Relaxed surfaces of Pb2AcBr2F5 (C2/m)

Miller indices refer to the conventional cell with roughly a = 5.8 Å, b = 22.0 Å, c = 5.8 Å, beta = 90.2°. A slab's termination, or an adsorbate's site, needn't be the most stable one. Unless it was free, the lattice is the bulk crystal's, which may come from another functional.

A (010) slab (2 Ac, 4 Br, 10 F and 4 Pb atoms), relaxed in r2SCAN+rVV10:
20
Lattice="5.8117 0 0 -0.0173 5.8117 0 0 0 24.4892" pbc="T T F"
Br 1.435 1.439 7.846
Br 4.359 4.372 7.846
Pb 4.344 1.464 9.151
Pb 1.451 4.348 9.151
F 0 0 10.425
F 2.906 0 10.62
F -0.009 2.906 10.62
F 2.897 2.906 10.753
F 4.579 1.229 12.245
Ac 1.378 1.383 12.245
Ac 4.416 4.429 12.245
F 1.215 4.582 12.245
F 2.897 2.906 13.736
F 2.906 0 13.869
F -0.009 2.906 13.869
F 0 0 14.064
Pb 4.344 1.464 15.338
Pb 1.451 4.348 15.338
Br 1.435 1.439 16.643
Br 4.359 4.372 16.643

A (110) slab (4 Ac, 8 Br, 20 F and 8 Pb atoms), relaxed in r2SCAN+rVV10:
40
Lattice="5.8117 0 0 0.0087 11.3992 0 0 0 26.4742" pbc="T T F"
F 0.066 0.829 7.527
Br 1.455 9.199 7.923
F 0.326 3.777 8.19
Pb 4.684 10.436 8.194
F 3.456 2.919 8.357
Ac 1.452 1.912 9.185
Pb 4.485 4.672 9.438
F 3.173 0.235 9.917
F 5.78 11.337 10.052
Br 1.473 6.008 10.204
Br 4.386 8.361 10.522
F 5.603 2.992 10.741
F 2.947 3.018 10.984
Pb 1.435 9.252 11.012
F 1.289 1.158 11.931
Ac 4.411 1.076 12.015
Pb 1.555 4.239 12.61
F 0.038 10.411 12.75
F 2.904 10.557 12.741
Br 4.373 5.338 12.867
Br 1.465 7.543 13.607
F 2.934 2.324 13.734
F 5.8 2.469 13.724
Pb 4.283 8.642 13.864
F 4.54 0.323 14.543
Ac 1.418 0.406 14.459
Pb 4.403 3.628 15.463
F 2.89 9.863 15.49
F 0.234 9.888 15.733
Br 1.451 4.52 15.953
Br 4.364 6.872 16.271
F 0.058 1.543 16.422
F 2.656 1.246 16.557
Pb 1.352 8.209 17.036
Ac 4.386 10.969 17.289
F 2.382 9.962 18.117
Pb 1.154 2.444 18.281
F 5.512 9.104 18.284
Br 4.383 3.681 18.551
F 5.763 0.652 18.947

A (13-1) slab (6 Ac, 12 Br, 30 F and 12 Pb atoms), relaxed in r2SCAN+rVV10 with the first 20 atoms held:
60
Lattice="8.2067 0 0 2.0517 12.6336 0 0 0 26.0116" pbc="T T F"
Br 4.121 4.794 11.542
Br 8.189 4.798 11.535
F 4.104 12.477 11.491
F 4.103 1.419 12.005
F 8.207 1.417 12.004
F 4.103 10.038 12.115
F 8.207 10.327 12.277
Pb 2.052 2.713 12.711
Pb 6.155 2.697 12.74
Ac 2.151 11.628 13.006
Ac 6.056 11.628 13.006
Pb 4.103 7.91 13.301
Pb 8.207 7.926 13.272
F 6.155 0.295 13.734
F 2.052 0.585 13.897
F 2.052 9.204 14.007
F 6.155 9.205 14.007
Br 2.034 5.828 14.47
Br 6.173 5.824 14.477
F 4.102 10.78 14.521
Br 4.216 6.699 7.823
Br 8.325 6.692 7.821
F 6.335 0.982 8.086
F 6.744 11.4 8.28
F 3.966 3.209 8.374
F 8.294 3.349 8.491
F 2.029 0.013 8.607
Pb 2.344 4.864 9.044
Pb 6.462 4.916 9.002
Ac 4.225 0.994 9.355
Ac 8.243 1.142 9.5
Pb 4.112 9.935 9.722
Pb 8.059 10.18 9.68
F 2.122 2.353 10.249
F 6.172 2.47 10.344
F 2.158 11.196 10.278
F 6.065 11.063 10.646
F 8.217 12.477 10.659
Br 2.12 7.915 10.825
Br 6.193 7.898 10.775
Br 4.035 2.708 15.187
Br 8.169 2.724 15.237
F 8.196 10.779 15.352
F 2.142 12.193 15.365
F 8.19 8.153 15.668
F 6.048 12.061 15.733
F 4.033 8.27 15.762
Pb 6.302 0.442 16.331
Pb 2.043 0.688 16.289
Ac 6.119 9.48 16.511
Ac 1.93 9.629 16.657
Pb 7.9 5.706 17.009
Pb 3.811 5.759 16.968
F 4.127 10.61 17.405
F 6.068 7.274 17.521
F 2.189 7.414 17.637
F 9.669 11.856 17.731
F 8.026 9.641 17.926
Br 1.939 3.923 18.188
Br 6.037 3.931 18.19

A (131) slab (6 Ac, 12 Br, 30 F and 12 Pb atoms), relaxed in r2SCAN+rVV10 with the first 24 atoms held:
60
Lattice="8.2313 0 0 -2.0579 12.6247 0 0 0 26.5497" pbc="T T F"
Br -0.004 6.822 11.172
F 2.379 11.625 11.483
F 5.852 11.624 11.484
Br 2.062 3.802 11.795
Br 6.169 3.785 11.826
F 2.058 0.301 12.21
F 6.173 0.591 12.372
F 2.058 9.206 12.483
F 6.173 9.204 12.482
Pb 0.016 1.706 12.995
Pb 4.099 1.706 12.995
Ac 4.116 10.672 13.189
Ac 0 10.576 13.361
Pb 2.074 6.917 13.555
Pb 6.157 6.917 13.555
F 2.058 12.042 14.067
F 6.173 12.044 14.068
F 0 8.032 14.177
F 4.116 8.322 14.339
Br 0.004 4.839 14.724
Br 4.112 4.822 14.755
F 1.736 9.623 15.067
F 6.495 9.624 15.065
Br 6.177 1.801 15.378
Br 1.943 5.681 8.122
Br 6.093 5.89 8.223
F -0.074 9.406 8.572
F 2.136 2.226 8.692
F 6.25 2.26 8.723
F 6.143 11.925 8.661
F 2.006 11.581 8.824
Pb -0.316 3.883 9.341
Pb 3.789 3.893 9.343
Ac 2.004 0.035 9.741
Pb 6.319 8.744 9.822
Pb 1.888 9.169 9.843
Ac 6.17 0.042 9.852
F 4.156 10.11 10.126
F 4.061 1.413 10.445
F 0.026 1.46 10.497
F 0.019 10.329 10.923
Br 4.062 6.904 11.164
Br 2.111 1.72 15.385
F 4.096 10.919 15.627
F 2.112 7.21 16.104
F 6.148 7.163 16.053
F -0.04 11.138 16.424
Ac 0.004 8.582 16.698
Pb 2.228 12.079 16.707
Pb 6.028 12.504 16.728
Ac 4.169 8.589 16.809
Pb 2.384 4.731 17.207
Pb 6.49 4.74 17.208
F 2.109 9.667 17.726
F -0.076 6.364 17.827
F 4.038 6.397 17.858
F 6.204 9.323 17.888
F 4.189 11.842 17.978
Br 0.081 2.733 18.327
Br 4.231 2.943 18.428

A (021) slab (6 Ac, 12 Br, 30 F and 12 Pb atoms), relaxed in r2SCAN+rVV10 with the first 25 atoms held:
60
Lattice="5.8117 0 0 2.8885 12.4609 0 0 0 31.1301" pbc="T T F"
Ac 1.51 2.066 12.575
F 4.117 2.138 12.713
F 2.889 4.323 12.948
F 5.794 4.148 13.041
Br 4.322 7.227 13.049
Pb 7.231 6.136 13.648
Pb 7.246 11.746 13.949
Br 4.344 10.655 14.548
F 2.889 1.098 14.649
F 5.794 1.274 14.556
F 1.66 3.283 14.884
Ac 4.267 3.356 15.022
F 2.88 5.504 15.611
Br 7.25 8.591 15.636
F 5.786 5.385 15.674
Pb 4.34 7.48 16.198
Pb 1.42 0.651 16.54
F 2.88 2.627 17.127
F 5.786 2.747 17.064
Br 7.21 12.001 17.102
Ac 1.492 4.776 17.716
F 4.1 4.849 17.854
F 2.871 7.034 18.089
F 5.777 6.858 18.182
Br 4.304 9.937 18.19
F 3.235 1.217 7.923
Br 4.463 4.241 7.966
Pb 1.7 2.875 8.265
F 0.655 0.916 8.728
Pb 7.229 8.884 9.148
Br 4.327 7.925 9.346
F 5.91 10.883 9.537
F 2.743 10.828 9.568
Ac 4.41 0.557 9.884
Br 1.441 5.759 10.349
F 2.738 2.491 10.365
F 5.801 2.638 10.63
Pb 4.447 4.702 10.927
Pb 4.352 10.308 11.287
F 5.731 12.387 11.869
F 2.968 12.455 11.917
Br 7.231 9.151 11.983
Pb 7.175 9.032 18.68
Pb 4.327 1.926 19.254
F 5.828 3.995 19.715
F 2.831 3.851 19.797
Br 1.426 0.97 19.859
Ac 4.26 6.044 20.087
F 1.623 6.055 20.114
F 5.702 8.136 20.64
F 3.067 8.234 20.791
Br 7.19 11.144 20.866
Pb 1.403 3.625 21.685
Pb 4.211 10.17 21.726
F 5.733 5.608 22.149
Br 4.355 2.376 22.232
F 2.915 5.634 22.32
Ac 7.207 7.563 22.478
F 5.364 8.832 23.236
F 2.741 9.332 23.302

A (001) slab (4 Ac, 8 Br, 20 F and 8 Pb atoms), relaxed in r2SCAN+rVV10:
40
Lattice="5.8117 0 0 -2.9059 11.0226 0 0 0 27.4234" pbc="T T F"
F 0.263 9.562 8.022
F 2.773 1.517 8.243
F -2.449 10.298 8.375
Pb -1.389 8.359 8.973
Br 4.412 4.177 9.323
Br 1.435 6.798 9.287
Pb 1.725 3.211 9.368
Ac 4.296 0.089 9.461
F 0.184 1.471 10.717
F -0.23 9.598 10.679
F 2.8 1.684 10.902
F 2.911 9.495 10.878
Pb 1.513 7.819 12.058
Br -1.478 6.697 12.191
F 4.196 0.03 12.34
Br 1.465 4.361 12.262
Ac 1.469 0.034 12.43
Pb 4.348 3.201 12.352
F -0.023 1.655 13.713
F -0.033 9.257 13.656
F 2.894 9.367 13.71
F 2.904 1.766 13.767
Ac 1.402 10.988 14.994
Pb -1.476 7.822 15.072
F -1.325 10.992 15.084
Br 4.349 4.325 15.233
Br 1.406 6.662 15.161
Pb 1.358 3.204 15.365
F -0.04 1.528 16.545
F 0.071 9.339 16.521
F 3.101 1.424 16.744
F 2.687 9.551 16.706
Ac -1.425 10.934 17.963
Br 1.436 4.225 18.136
Br -1.541 6.846 18.1
Pb 1.146 7.812 18.055
Pb 4.26 2.664 18.45
F 5.32 0.725 19.049
F 0.098 9.505 19.18
F 2.608 1.46 19.401

A (133) slab (14 Ac, 28 Br, 70 F and 28 Pb atoms), relaxed in r2SCAN+rVV10 with the first 50 atoms held:
140
Lattice="14.0532 0 0 3.227 14.8714 0 0 0 27.9934" pbc="T T F"
F 7.205 7.537 11.773
F 12.879 0.291 11.854
Pb 1.529 4.519 12.083
Ac 11.385 4.837 12.13
Pb 10.155 11.98 12.069
Ac 5.885 12.319 12.301
Pb 15.74 12.636 12.347
Pb 7.114 5.175 12.361
F 1.164 1.993 12.577
F 10.97 2.311 12.712
F 10.065 9.618 12.657
F 5.558 9.748 12.712
Br 4.338 6.568 12.93
F 9.397 7.211 12.968
Br 12.959 14.018 12.957
F 4.267 14.14 13.244
Br 14.758 7.333 13.255
Br 9.326 14.783 13.282
F 13.521 4.168 13.5
F 8.106 11.603 13.5
F 9.273 4.487 13.635
F 3.6 11.733 13.555
Pb 3.323 1.305 13.851
Pb 11.978 8.715 13.865
Ac 7.779 9.032 13.911
Ac 13.106 1.643 14.082
Pb 8.908 1.961 14.129
Pb 3.509 9.371 14.143
F 11.612 6.189 14.358
F 6.459 13.814 14.439
F 7.365 6.507 14.493
F 16.006 13.944 14.494
Br 6.127 3.342 14.738
Br 14.786 10.763 14.711
F 5.792 11.407 14.749
F 11.488 3.465 15.026
Br 11.153 11.529 15.036
Br 2.494 4.108 15.064
F 1.274 0.928 15.281
F 10.821 1.057 15.336
F 9.916 8.364 15.282
F 5.668 8.682 15.417
Pb 13.771 5.501 15.632
Pb 8.372 12.911 15.646
Ac 4.174 13.228 15.692
Ac 9.501 5.839 15.864
Pb 5.303 6.156 15.91
Pb 13.957 13.566 15.924
F 8.007 10.385 16.139
F 13.68 3.139 16.22
F 1.197 3.374 7.401
Br 5.935 2.044 7.595
Br 14.787 9.557 7.738
F 13.425 6.181 8.209
F 7.898 13.423 8.203
F 10.958 2.726 8.482
Pb 3.325 3.415 8.466
F 9.495 6.699 8.486
F 5.467 10.043 8.471
F 4.119 13.898 8.495
Ac 13.253 3.831 8.669
Pb 9.047 4.505 8.736
Pb 12.423 10.935 8.73
Pb 3.481 11.745 8.785
Ac 7.643 11.159 8.913
F 2.955 1.167 9.005
F 13.167 1.294 9.036
F 7.675 8.68 9.087
F 11.743 8.672 9.182
Br 14.82 13.059 9.23
Br 6.21 5.555 9.284
Br 11.122 13.69 9.549
Br 2.556 6.258 9.611
Pb 5.233 0.229 9.718
F 11.221 5.005 9.671
F 9.893 10.517 9.707
Pb 13.931 7.64 9.875
F 5.686 12.116 9.881
F 1.184 3.073 10.042
Pb 11.027 1.085 10.295
Pb 5.441 8.214 10.292
Ac 0.999 0.535 10.392
Ac 9.631 8.062 10.475
F 13.611 5.256 10.83
F 12.547 2.923 10.933
F 9.15 5.549 10.937
F 8.091 12.653 10.874
Br 8.252 2.501 10.999
F 3.655 12.957 10.955
Br 2.709 9.855 11.069
F 7.633 10.132 11.245
Br 4.275 3.067 11.36
Br 13.037 10.587 11.453
F 11.738 7.252 11.61
F 6.294 14.673 11.552
F 9.147 3.424 16.383
F 3.765 10.874 16.442
Br 7.849 0.089 16.54
Br 2.557 7.609 16.634
F 13.252 0.543 16.749
Br 4.123 0.82 16.924
Br 12.634 8.175 16.995
F 6.405 12.59 17.039
F 11.735 5.127 17.056
F 8.338 7.753 17.06
F 16.021 12.894 17.119
F 7.275 5.42 17.163
Ac 11.254 2.613 17.518
Ac 5.833 10.141 17.601
Pb 1.391 2.461 17.702
Pb 9.858 9.591 17.698
F 5.648 7.602 17.952
Pb 6.955 3.035 18.118
F 4.373 13.431 18.112
F 10.993 0.159 18.287
F 9.664 5.67 18.323
Pb 15.652 10.447 18.275
Br 4.277 4.418 18.383
Br 12.991 11.857 18.444
Br 14.676 5.12 18.71
F 9.142 2.003 18.811
Br 9.293 12.488 18.763
F 13.211 1.995 18.906
F 7.718 9.382 18.958
F 3.877 9.509 18.989
Ac 16.47 14.388 19.08
Pb 6.578 13.802 19.208
Pb 11.839 6.171 19.257
Ac 7.632 6.845 19.325
Pb 11.689 14.612 19.263
F 1.365 0.633 19.523
F 11.391 3.977 19.507
Pb 3.507 7.26 19.527
F 9.927 7.949 19.511
F 5.94 11.648 19.498
F 7.461 4.494 19.784
F 16.215 12.124 19.79
Br 6.098 1.118 20.255
Br 14.95 8.631 20.399
F 5.636 7.302 20.593

A (111) slab (6 Ac, 12 Br, 30 F and 12 Pb atoms), relaxed in r2SCAN+rVV10 with the first 24 atoms held:
60
Lattice="8.2313 0 0 2.0578 11.2119 0 0 0 27.9003" pbc="T T F"
F 8.231 10.122 11.66
F 0.321 0.376 11.932
F 3.794 0.375 11.934
F 6.173 1.841 12.206
F 2.058 2.168 12.267
Pb 4.132 3.423 12.5
Pb 8.215 3.423 12.5
Br 4.12 6.944 13.138
Br 8.227 6.937 13.172
F 2.058 9.615 13.653
F 6.173 9.613 13.653
Ac 2.058 0.018 13.853
Ac 8.231 11.194 14.047
F 4.116 1.599 14.248
F 8.231 1.597 14.247
Br 2.062 4.274 14.728
Br 6.169 4.268 14.763
Pb 2.074 7.789 15.4
Pb 6.157 7.789 15.4
F 8.231 9.044 15.634
F 4.116 9.371 15.694
F 6.495 10.837 15.966
F 9.968 10.836 15.968
F 2.058 1.09 16.24
F 8.16 1.222 8.086
Pb 8.227 3.425 8.192
F 5.974 2.656 8.315
F 2.226 2.623 8.355
Pb 4.111 4.229 8.714
Br 4.151 7.701 9.008
Br 8.153 8.232 8.979
F 6.18 10.995 9.183
F 2.145 10.419 9.658
Ac 6.262 0.621 9.923
Ac 2.058 0.692 10.081
F 4.156 2.42 10.196
F 8.208 2.431 10.246
Br 6.244 5.042 10.536
Br 1.997 5.027 10.555
Pb 2.075 8.46 11.055
Pb 6.166 8.356 11.209
F 4.155 9.779 11.513
F 6.134 1.432 16.387
Pb 4.123 2.856 16.692
Pb 8.214 2.752 16.846
Br 8.292 6.185 17.345
Br 4.045 6.17 17.365
F 2.081 8.78 17.654
F 6.133 8.792 17.705
Ac 8.231 10.52 17.819
Ac 4.027 10.591 17.978
F 8.144 0.793 18.242
F 4.109 0.217 18.717
Br 2.136 2.98 18.921
Br 6.138 3.511 18.892
Pb 6.178 6.983 19.186
F 8.063 8.589 19.545
F 4.315 8.556 19.585
Pb 2.062 7.787 19.708
F 2.13 9.99 19.814
